Relaxed structures: Cu6SnWS8

In Cu6SnWS8, every W atom was replaced by Mo or Te. Each began in the structure of Cu6SnWS8, and the atoms and the lattice relaxed within its symmetry.

Cu6SnWS8 (F-43m), relaxed in PBEsol (VASP):
{"group": "F-43m", "cell": {"a": 10.722}, "sites": [["Cu", "24f", 0, 0, 0.2515], ["S", "16e", 0.1186, 0.1186, 0.6186], ["S", "16e", 0.1214, 0.1214, 0.1214], ["Sn", "4d", 0.25, 0.25, 0.75], ["W", "4a", 0, 0, 0]]}

Cu6SnMoS8 (F-43m), relaxed in PBEsol (VASP):
{"group": "F-43m", "cell": {"a": 10.709}, "sites": [["Cu", "24f", 0, 0, 0.2507], ["Mo", "4a", 0, 0, 0], ["S", "16e", 0.1185, 0.1185, 0.6185], ["S", "16e", 0.1213, 0.1213, 0.1213], ["Sn", "4d", 0.25, 0.25, 0.75]]}

Cu6SnTeS8 (F-43m), relaxed in PBEsol (VASP):
{"group": "F-43m", "cell": {"a": 10.618}, "sites": [["Cu", "24f", 0, 0, 0.2492], ["S", "16e", 0.1182, 0.1182, 0.6182], ["S", "16e", 0.1413, 0.1413, 0.1413], ["Sn", "4d", 0.25, 0.25, 0.75], ["Te", "4a", 0, 0, 0]]}
